Relaxed structures from a DFT study of Au on In's site in InP (F-43m)

They can include metastable forms and reference structures, such as a clean host or a free molecule. Learned potentials proposed many of the starting structures, and made any amorphous part.

A periodic cell (AuIn107P108, net moment 2 μB), relaxed in HSE06:
216
Lattice="0 0 17.7201 0 17.7203 0 -17.7203 0 0" pbc="T T T"
In -5.901 0.002 -0.001
In -8.859 2.951 0
In -11.828 5.892 -0.001
In -0.002 5.9 -0.001
In -14.768 8.858 0.002
In -8.863 8.863 0.001
In -2.951 8.859 0
In -17.714 11.815 0.007
In -11.815 11.814 0.005
In -5.891 11.828 -0.001
In -14.77 14.771 0.013
In -8.858 14.767 0.002
In -11.814 17.714 0.007
P -16.29 1.361 1.428
P -1.364 16.293 1.426
P -10.335 1.475 1.477
P -4.418 1.48 1.464
P -13.315 4.403 1.471
P -7.381 4.428 1.476
P -1.48 4.416 1.463
P -16.245 7.38 1.475
P -10.342 7.374 1.474
P -4.427 7.38 1.476
P -13.287 10.331 1.479
P -7.374 10.342 1.474
P -1.474 10.336 1.477
P -16.232 13.279 1.487
P -10.33 13.286 1.479
P -4.403 13.315 1.471
P -13.277 16.232 1.487
P -7.38 16.245 1.476
In -2.911 0.006 2.909
In -5.898 2.949 2.947
In -0.005 2.909 2.908
In -14.772 5.897 2.949
In -2.948 5.898 2.946
In -17.705 14.776 2.943
In -5.897 14.772 2.949
In -14.773 17.706 2.945
In -11.819 2.946 2.951
In -8.86 5.902 2.951
In -17.718 8.858 2.953
In -11.812 8.853 2.954
In -5.902 8.86 2.951
In -14.76 11.805 2.961
In -8.853 11.812 2.954
In -2.946 11.82 2.951
In -11.804 14.759 2.961
In -8.858 17.718 2.953
P -13.295 1.469 4.425
P -7.378 1.476 4.426
P -1.471 1.471 4.428
P -16.25 4.402 4.404
P -10.34 4.426 4.426
P -4.427 4.427 4.427
P -13.293 7.375 4.428
P -7.383 7.383 4.426
P -1.476 7.378 4.426
P -16.242 10.331 4.434
P -10.334 10.334 4.43
P -4.425 10.34 4.426
P -13.284 13.284 4.436
P -7.375 13.293 4.428
P -1.469 13.296 4.424
P -16.233 16.233 4.44
P -10.331 16.242 4.434
P -4.402 16.25 4.404
In -5.891 0.001 5.893
In -14.77 2.946 5.901
In -8.861 2.95 5.903
In -2.951 2.951 5.902
In -11.815 5.902 5.906
In -5.906 5.906 5.903
In -0.001 5.891 5.892
In -14.767 8.853 5.909
In -8.858 8.858 5.906
In -2.95 8.861 5.903
In -17.715 11.817 5.904
In -11.809 11.809 5.911
In -5.902 11.815 5.906
In -14.76 14.76 5.915
In -8.853 14.767 5.909
In -2.946 14.77 5.9
In -17.714 17.714 5.905
In -11.816 17.715 5.904
P -16.243 1.474 7.384
P -10.341 1.475 7.381
P -4.426 1.475 7.381
P -13.295 4.425 7.38
P -7.386 4.43 7.379
P -1.475 4.426 7.381
P -16.247 7.373 7.379
P -10.339 7.382 7.382
P -4.43 7.386 7.378
P -13.291 10.334 7.387
P -7.382 10.339 7.382
P -1.475 10.341 7.38
P -16.242 13.287 7.389
P -10.334 13.291 7.387
P -4.425 13.295 7.38
P -13.287 16.242 7.389
P -7.373 16.247 7.379
P -1.474 16.243 7.384
In -8.863 0 8.857
In -2.95 0 8.862
In -11.819 2.95 8.86
In -5.909 2.953 8.855
In 0 2.95 8.862
In -14.77 5.901 8.861
In -8.862 5.906 8.859
In -2.953 5.909 8.855
In -11.814 8.858 8.862
In -5.906 8.862 8.859
In 0 8.863 8.857
In -14.767 11.812 8.867
In -8.858 11.814 8.862
In -2.949 11.818 8.86
In -17.718 14.768 8.863
In -11.812 14.767 8.866
In -5.901 14.77 8.861
In -14.768 17.718 8.863
P -13.295 1.475 10.343
P -7.389 1.478 10.331
P -1.478 1.478 10.34
P -16.245 4.427 10.341
P -10.342 4.43 10.334
P -4.435 4.435 10.328
P -13.295 7.382 10.337
P -7.386 7.387 10.334
P -1.478 7.388 10.332
P -16.247 10.342 10.346
P -10.338 10.338 10.338
P -4.43 10.342 10.334
P -13.293 13.293 10.345
P -7.382 13.294 10.337
P -1.475 13.295 10.343
P -16.245 16.245 10.341
P -10.342 16.247 10.346
P -4.427 16.245 10.341
In -11.828 0.001 11.829
In -5.911 0.003 11.809
In -0.002 0.002 11.821
In -14.775 2.947 11.825
In -8.866 2.953 11.811
In -2.96 2.96 11.809
In -11.818 5.906 11.814
In -5.91 5.91 11.81
In -0.003 5.91 11.81
In -14.77 8.859 11.818
In -8.862 8.862 11.814
In -2.953 8.866 11.811
In -11.815 11.814 11.818
In -5.905 11.818 11.814
In 0 11.828 11.829
In -14.771 14.771 11.823
In -8.859 14.769 11.818
In -2.947 14.775 11.824
P -16.257 1.478 13.307
P -10.339 1.475 13.293
P -4.443 1.486 13.278
P -13.294 4.427 13.293
P -7.393 4.435 13.285
P -1.486 4.441 13.279
P -16.245 7.38 13.293
P -10.342 7.386 13.29
P -4.435 7.392 13.285
P -13.294 10.34 13.294
P -7.385 10.342 13.29
P -1.475 10.339 13.294
P -16.249 13.316 13.318
P -10.339 13.294 13.294
P -4.427 13.293 13.293
P -13.315 16.249 13.318
P -7.38 16.245 13.292
P -1.479 16.257 13.307
In -14.809 0.003 14.812
In -8.859 0 14.769
In -2.951 0.04 14.772
In -0.041 2.948 14.774
In -11.818 2.951 14.769
In -5.913 2.961 14.76
In -14.775 5.897 14.772
In -8.866 5.909 14.767
In -2.96 5.912 14.76
In -11.818 8.86 14.77
In -5.909 8.866 14.767
In 0 8.859 14.77
In -14.769 11.819 14.774
In -8.86 11.817 14.77
In -2.95 11.818 14.769
In -11.818 14.769 14.773
In -5.898 14.774 14.772
In -0.003 14.811 14.813
P -13.291 1.47 16.25
P -7.381 1.478 16.242
P -16.257 4.416 16.242
P -10.339 4.427 16.245
P -4.445 4.445 16.233
P -13.295 7.378 16.245
P -7.389 7.389 16.242
P -1.478 7.381 16.242
P -16.243 10.336 16.246
P -10.34 10.339 16.245
P -4.426 10.339 16.245
P -7.378 13.294 16.244
P -1.47 13.292 16.25
P -10.335 16.243 16.245
P -4.417 16.257 16.241
P -1.463 1.459 16.267
P -13.292 13.292 16.25
P -16.287 16.289 16.362
Au -0.056 0.06 17.655
In -14.809 2.91 17.715
In -2.954 2.953 17.681
In -5.912 5.913 17.718
In -2.911 14.81 17.715

A periodic cell (AuIn107P108, charge -1, net moment 1 μB), relaxed in HSE06:
216
Lattice="0 0 17.7201 0 17.7203 0 -17.7203 0 0" pbc="T T T"
In -14.842 2.899 0.042
In -8.862 2.946 0.001
In -11.828 5.891 0.006
In -0.005 5.894 0.004
In -14.769 8.858 0.001
In -8.859 8.862 0.001
In -2.953 8.858 -0.001
In -17.718 11.82 -0.001
In -11.814 11.815 -0.002
In -5.889 11.833 -0.001
In -8.861 14.773 0
In -11.839 17.715 0.006
P -1.354 16.307 1.412
P -16.339 1.416 1.488
P -10.345 1.473 1.475
P -4.407 1.484 1.463
P -13.313 4.41 1.474
P -7.381 4.425 1.476
P -1.479 4.423 1.479
P -16.244 7.38 1.477
P -10.338 7.377 1.474
P -4.432 7.384 1.477
P -13.286 10.333 1.477
P -7.376 10.348 1.472
P -1.475 10.336 1.475
P -16.234 13.283 1.477
P -10.34 13.296 1.477
P -4.395 13.322 1.46
P -13.319 16.243 1.477
P -7.377 16.249 1.472
In -14.8 0.033 2.939
In -8.861 0 2.947
In -2.882 0.009 2.9
In -5.891 2.945 2.942
In -2.948 5.9 2.945
In -5.904 8.865 2.949
In -8.856 11.823 2.948
In -2.946 11.826 2.946
In -17.707 14.789 2.931
In -11.83 14.778 2.942
In -5.887 14.778 2.942
In -17.693 2.957 2.953
In -11.823 2.951 2.954
In -14.766 5.904 2.957
In -8.858 5.903 2.951
In -11.809 8.859 2.952
In 0.001 8.859 2.952
In -14.766 11.812 2.951
P -13.289 1.475 4.436
P -7.379 1.477 4.423
P -1.468 1.49 4.434
P -16.24 4.446 4.448
P -10.337 4.429 4.428
P -4.43 4.43 4.429
P -13.285 7.385 4.431
P -7.382 7.386 4.426
P -1.479 7.384 4.43
P -16.241 10.334 4.431
P -10.331 10.341 4.427
P -4.427 10.346 4.423
P -13.289 13.29 4.431
P -7.372 13.3 4.42
P -1.466 13.302 4.419
P -16.234 16.243 4.437
P -10.34 16.244 4.425
P -4.395 16.26 4.398
In -17.718 0.001 5.901
In -11.814 0.002 5.906
In -5.888 0.001 5.887
In -14.764 2.955 5.907
In -8.859 2.95 5.903
In -2.952 2.952 5.906
In -11.812 5.904 5.908
In -5.906 5.907 5.903
In -0.001 5.913 5.914
In -14.766 8.859 5.908
In -8.859 8.861 5.905
In -2.953 8.865 5.901
In -17.718 11.82 5.9
In -11.811 11.816 5.904
In -5.904 11.819 5.901
In -14.766 14.769 5.908
In -8.856 14.772 5.897
In -2.946 14.775 5.894
P -16.242 1.478 7.385
P -10.335 1.477 7.385
P -4.432 1.477 7.384
P -13.287 4.43 7.389
P -7.386 4.431 7.381
P -1.479 4.432 7.387
P -16.241 7.386 7.39
P -10.335 7.384 7.383
P -4.431 7.387 7.379
P -13.286 10.337 7.383
P -7.381 10.341 7.379
P -1.476 10.342 7.378
P -16.241 13.289 7.386
P -10.331 13.294 7.379
P -4.427 13.297 7.375
P -13.286 16.243 7.387
P -7.376 16.249 7.372
P -1.475 16.245 7.384
In -14.769 -0.001 8.863
In -8.859 0 8.858
In -2.953 0.001 8.862
In -11.816 2.949 8.866
In -5.912 2.952 8.86
In -0.002 2.951 8.863
In -14.769 5.902 8.866
In -8.862 5.905 8.861
In -2.956 5.908 8.859
In -11.814 8.858 8.862
In -5.907 8.862 8.858
In -0.002 8.863 8.857
In -14.766 11.812 8.862
In -8.859 11.816 8.859
In -2.953 11.819 8.855
In -11.809 14.768 8.861
In -5.904 14.771 8.855
In 0.001 14.768 8.862
P -13.294 1.475 10.344
P -7.39 1.477 10.338
P -1.479 1.477 10.34
P -16.244 4.426 10.343
P -10.339 4.429 10.341
P -4.436 4.433 10.333
P -13.29 7.38 10.34
P -7.386 7.385 10.335
P -1.479 7.386 10.334
P -16.241 10.33 10.334
P -10.335 10.337 10.336
P -4.431 10.341 10.333
P -13.285 13.289 10.336
P -7.383 13.294 10.334
P -1.479 13.29 10.336
P -16.244 16.243 10.34
P -10.338 16.246 10.343
P -4.433 16.244 10.337
In -5.908 0.003 11.815
In -14.782 2.938 11.832
In -8.87 2.948 11.822
In -2.96 2.957 11.815
In -11.82 5.899 11.821
In -5.912 5.905 11.815
In -0.005 5.905 11.815
In -14.769 8.854 11.819
In -8.863 8.859 11.816
In -2.956 8.861 11.812
In -11.813 11.813 11.816
In -5.906 11.818 11.814
In -0.001 11.806 11.807
In -14.766 14.764 11.817
In -8.858 14.77 11.818
In -2.949 14.775 11.82
In -11.829 17.714 11.829
In -0.005 17.716 11.826
P -16.26 1.471 13.31
P -10.349 1.474 13.302
P -4.435 1.477 13.284
P -13.298 4.423 13.298
P -7.39 4.428 13.292
P -1.482 4.434 13.286
P -16.245 7.377 13.295
P -10.339 7.38 13.292
P -4.436 7.387 13.288
P -13.287 10.331 13.29
P -7.386 10.339 13.289
P -1.479 10.334 13.288
P -16.241 13.273 13.274
P -10.337 13.292 13.292
P -4.43 13.291 13.29
P -13.314 16.246 13.31
P -7.382 16.245 13.295
P -1.479 16.241 13.297
In -8.862 -0.001 14.774
In -2.915 0.048 14.785
In -11.845 2.933 14.787
In -0.051 2.926 14.795
In -5.901 2.955 14.765
In -14.782 5.888 14.782
In -8.87 5.898 14.772
In -2.959 5.905 14.764
In -11.816 8.855 14.771
In -5.912 8.86 14.768
In -0.002 8.857 14.769
In -14.764 11.814 14.765
In -8.859 11.818 14.77
In -2.952 11.814 14.768
In -17.694 14.767 14.763
In -11.824 14.766 14.769
In -5.891 14.778 14.775
In -14.843 17.679 14.822
P -7.378 1.475 16.245
P -16.26 4.41 16.249
P -10.349 4.418 16.246
P -4.434 4.436 16.243
P -13.295 7.376 16.245
P -7.39 7.382 16.244
P -1.479 7.38 16.244
P -16.243 10.335 16.243
P -10.336 10.336 16.244
P -4.432 10.336 16.243
P -13.29 13.285 16.246
P -7.379 13.297 16.243
P -1.469 13.285 16.23
P -10.346 16.246 16.247
P -4.407 16.257 16.236
P -1.433 1.426 16.294
P -13.333 1.461 16.259
P -16.34 16.232 16.304
Au -17.67 0.029 17.691
In -5.885 0.002 17.718
In -2.914 2.935 17.672
In -5.907 5.905 17.717
In -14.801 14.782 17.688
In -2.883 14.819 17.711

A periodic cell (AuIn107P108, charge -2), relaxed in HSE06:
216
Lattice="0 0 17.7201 0 17.7203 0 -17.7203 0 0" pbc="T T T"
In -14.777 2.954 0.001
In 0 5.898 0.001
In -5.909 11.822 0.001
In -8.852 14.766 0.001
P -16.243 1.474 1.478
P -10.335 1.477 1.474
P -4.429 1.475 1.456
P -13.289 4.431 1.477
P -7.381 4.427 1.474
P -1.481 4.433 1.48
P -16.244 7.386 1.477
P -10.337 7.382 1.477
P -4.431 7.381 1.474
P -13.292 10.338 1.476
P -7.385 10.335 1.477
P -1.477 10.34 1.474
P -16.248 13.294 1.473
P -10.34 13.29 1.477
P -4.428 13.289 1.478
P -13.294 16.243 1.474
P -7.387 16.247 1.48
P -1.481 16.247 1.454
In -14.771 0.005 2.95
In -2.954 0 2.929
In -5.893 2.939 2.936
In 0 2.954 2.944
In -8.856 5.902 2.948
In -0.004 8.862 2.949
In -14.774 11.819 2.947
In -2.959 11.817 2.95
In -11.817 14.77 2.949
In -5.909 14.766 2.944
In -0.016 14.782 2.934
In -11.813 2.951 2.95
In -14.769 5.906 2.952
In -2.95 5.904 2.951
In -11.814 8.86 2.951
In -5.905 8.858 2.95
In -8.86 11.815 2.952
In -8.858 17.716 2.951
P -13.289 1.477 4.432
P -7.382 1.477 4.428
P -1.479 1.476 4.425
P -16.243 4.431 4.432
P -10.336 4.43 4.429
P -4.431 4.427 4.428
P -13.29 7.384 4.43
P -7.384 7.382 4.43
P -1.477 7.386 4.432
P -16.245 10.338 4.429
P -10.338 10.336 4.43
P -4.432 10.335 4.432
P -13.292 13.29 4.429
P -7.385 13.289 4.432
P -1.477 13.293 4.427
P -16.247 16.243 4.427
P -10.34 16.243 4.432
P -4.43 16.245 4.425
In -11.814 0.001 5.907
In -5.902 0 5.907
In -0.006 0 5.906
In -2.954 2.948 5.907
In -14.771 2.951 5.908
In -8.857 2.951 5.906
In -11.814 5.905 5.907
In -5.905 5.903 5.906
In -0.003 5.903 5.908
In -14.77 8.86 5.906
In -8.859 8.86 5.907
In -2.955 8.86 5.907
In -11.814 11.816 5.906
In -5.905 11.817 5.908
In -0.004 11.817 5.904
In -14.771 14.77 5.904
In -8.858 14.769 5.908
In -2.954 14.772 5.906
P -16.247 1.477 7.386
P -10.339 1.477 7.382
P -4.429 1.475 7.389
P -13.291 4.43 7.385
P -7.384 4.43 7.383
P -1.476 4.428 7.386
P -16.244 7.382 7.384
P -10.337 7.383 7.384
P -4.431 7.384 7.382
P -13.29 10.336 7.383
P -7.384 10.337 7.385
P -1.477 10.335 7.381
P -16.244 13.29 7.381
P -10.337 13.29 7.384
P -4.431 13.292 7.386
P -13.289 16.243 7.381
P -7.382 16.243 7.386
P -1.478 16.245 7.388
In -8.857 0.004 8.864
In -2.954 0 8.885
In -0.015 2.939 8.878
In -11.815 2.951 8.864
In -5.907 2.953 8.87
In -14.773 5.901 8.865
In -8.859 5.905 8.862
In -2.958 5.903 8.864
In -11.814 8.86 8.862
In -5.905 8.861 8.864
In -0.003 8.858 8.863
In -14.769 11.815 8.861
In -8.856 11.818 8.865
In -2.95 11.816 8.862
In -11.813 14.769 8.863
In -5.893 14.781 8.878
In 0 14.766 8.868
In -14.77 17.716 8.862
P -13.293 1.477 10.339
P -7.385 1.472 10.336
P -16.247 4.427 10.34
P -10.338 4.43 10.337
P -4.426 4.431 10.336
P -13.291 7.382 10.337
P -7.384 7.384 10.337
P -1.476 7.381 10.339
P -16.244 10.335 10.336
P -10.336 10.337 10.337
P -4.431 10.339 10.339
P -13.289 13.289 10.336
P -7.381 13.293 10.34
P -1.481 13.287 10.333
P -16.241 16.247 10.333
P -10.335 16.243 10.339
P -1.479 1.474 10.357
P -4.428 16.245 10.357
In -11.814 0 11.818
In -14.785 2.939 11.828
In -8.85 2.953 11.814
In -11.815 5.903 11.816
In -5.907 5.896 11.813
In -0.015 5.889 11.828
In -14.771 8.858 11.815
In -8.857 8.861 11.816
In -2.954 8.86 11.818
In -11.813 11.817 11.815
In -5.893 11.831 11.828
In 0 11.822 11.812
In -14.777 14.766 11.812
In -8.843 14.781 11.828
In -5.864 0.049 11.857
In -3.003 2.91 11.857
In -2.903 14.808 11.855
In -0.042 17.669 11.855
P -4.371 1.418 13.349
P -16.265 1.475 13.292
P -10.332 1.475 13.292
P -13.293 4.427 13.289
P -7.385 4.431 13.295
P -1.479 4.409 13.293
P -16.247 7.381 13.289
P -10.339 7.384 13.29
P -4.429 7.378 13.292
P -13.289 10.335 13.289
P -7.382 10.339 13.289
P -1.479 10.342 13.291
P -16.243 13.289 13.293
P -10.335 13.292 13.289
P -4.429 13.311 13.292
P -13.296 16.245 13.291
P -7.363 16.245 13.293
P -1.536 16.302 13.345
In -5.864 2.91 14.717
In -0.045 14.811 14.715
In -14.792 0 14.766
In -8.836 0 14.767
Au -2.955 0.002 14.765
In -11.814 2.948 14.767
In -0.042 2.912 14.818
In -14.77 5.904 14.771
In -8.857 5.903 14.762
In -2.954 5.882 14.767
In -11.814 8.86 14.766
In -5.902 8.86 14.767
In -0.006 8.86 14.767
In -14.771 11.817 14.761
In -8.858 11.816 14.77
In -2.954 11.838 14.766
In -11.815 14.772 14.766
In -5.865 14.808 14.818
P -1.536 1.421 16.184
P -13.296 1.476 16.242
P -7.363 1.474 16.242
P -16.241 4.433 16.24
P -10.335 4.427 16.244
P -4.428 4.409 16.242
P -13.289 7.386 16.244
P -7.382 7.381 16.244
P -1.479 7.379 16.242
P -16.247 10.34 16.244
P -10.34 10.335 16.244
P -4.43 10.342 16.242
P -13.294 13.293 16.243
P -7.387 13.287 16.24
P -1.481 13.312 16.24
P -16.266 16.247 16.24
P -10.333 16.245 16.242
P -4.375 16.303 16.184
In -11.815 0 17.715
In -0.045 0.052 17.676
In -8.843 2.939 17.706
In -2.903 2.912 17.679
In -11.813 5.903 17.717
In -5.893 5.889 17.706
In -14.771 8.862 17.717
In -8.858 8.858 17.718
In -2.954 8.86 17.715
In -11.817 11.817 17.717
In -0.016 11.832 17.705
In -14.786 14.782 17.705
In -3.006 14.811 17.676
In -5.865 17.669 17.679
